Relaxed structures: Ge0.9375Sn0.0625/Si0.375Ge0.625 on Si0.25Ge0.75(001)

Each layer is strained to the substrate's lattice, and an alloy is one quasirandom cell.

A superlattice of the two layers (Ge74Si20Sn2), relaxed in r2SCAN:
96
Lattice="7.9139 0 0 0 7.9139 0 0 0 33.9901" pbc="T T T"
Ge 3.974 3.99 0.7
Ge 7.893 3.959 0.726
Ge 3.957 7.876 0.734
Ge 7.91 7.908 0.761
Ge 1.985 3.96 2.111
Ge 5.925 3.974 2.176
Ge 1.986 7.908 2.179
Ge 5.925 7.894 2.185
Ge 1.996 2.008 3.56
Ge 5.915 1.98 3.592
Ge 1.976 5.902 3.582
Ge 5.932 5.931 3.64
Ge 0.016 2.001 4.974
Ge 3.938 1.999 5.038
Ge 0.02 5.911 5.044
Ge 3.93 5.91 5.047
Ge 0.079 0.031 6.386
Ge 3.866 0 6.431
Ge 7.913 3.922 6.48
Ge 3.954 3.952 6.523
Ge 1.952 0.028 7.922
Sn 5.949 0.02 7.942
Ge 1.956 3.935 7.938
Ge 5.954 3.927 7.949
Ge 1.893 5.941 9.32
Ge 1.974 1.982 9.418
Ge 6.031 5.84 9.418
Ge 5.93 2.063 9.513
Ge 0.02 2 10.897
Ge 3.93 2.005 10.912
Ge 0.03 5.916 10.885
Sn 3.936 5.92 10.891
Ge 0.004 0.002 12.312
Ge 3.958 0.09 12.4
Ge 3.926 3.877 12.448
Ge 0.034 3.957 12.357
Ge 1.959 0.019 13.792
Ge 5.959 0.026 13.786
Ge 5.958 3.937 13.793
Ge 1.957 3.941 13.86
Ge 5.939 5.941 15.194
Ge 1.978 5.957 15.237
Ge 1.95 1.96 15.27
Ge 5.968 1.979 15.252
Ge 3.962 1.969 16.662
Ge 7.913 1.969 16.724
Ge 3.976 5.949 16.653
Ge 7.898 5.949 16.659
Si 3.963 3.962 18.013
Si 7.913 3.978 18.039
Si 3.989 7.913 18.051
Si 7.887 7.897 18.077
Si 5.931 0.014 19.414
Ge 5.93 3.943 19.4
Ge 1.988 3.997 19.392
Ge 1.988 7.878 19.412
Ge 1.979 1.989 20.791
Si 5.937 1.957 20.766
Si 2.009 5.929 20.825
Ge 5.907 5.96 20.811
Ge 3.992 1.981 22.17
Ge 7.88 1.982 22.18
Ge 0.028 5.932 22.195
Si 3.934 5.932 22.191
Ge 0.007 0.005 23.611
Ge 3.984 3.978 23.593
Ge 7.889 3.952 23.633
Ge 3.952 7.893 23.573
Ge 1.993 0.03 25.032
Ge 1.993 3.928 25.031
Si 5.923 3.963 25.006
Ge 5.924 7.906 25.006
Si 2.011 1.977 26.432
Ge 5.905 2.007 26.402
Ge 2.005 5.938 26.438
Ge 5.907 5.905 26.409
Ge 0.025 1.981 27.803
Si 3.936 1.981 27.8
Si 3.968 5.933 27.823
Ge 7.901 5.933 27.829
Si 3.983 0.005 29.137
Si 3.953 3.952 29.132
Si 7.889 0.002 29.188
Si 0.005 3.955 29.183
Si 5.924 0.028 30.511
Ge 5.923 3.926 30.523
Ge 1.993 3.985 30.536
Ge 1.992 7.884 30.519
Si 5.928 1.945 31.895
Ge 1.985 1.972 31.927
Si 2.009 5.94 31.939
Ge 5.905 5.968 31.901
Ge 3.993 1.965 33.314
Ge 7.876 1.964 33.304
Ge 0.017 5.945 33.295
Si 3.942 5.945 33.298
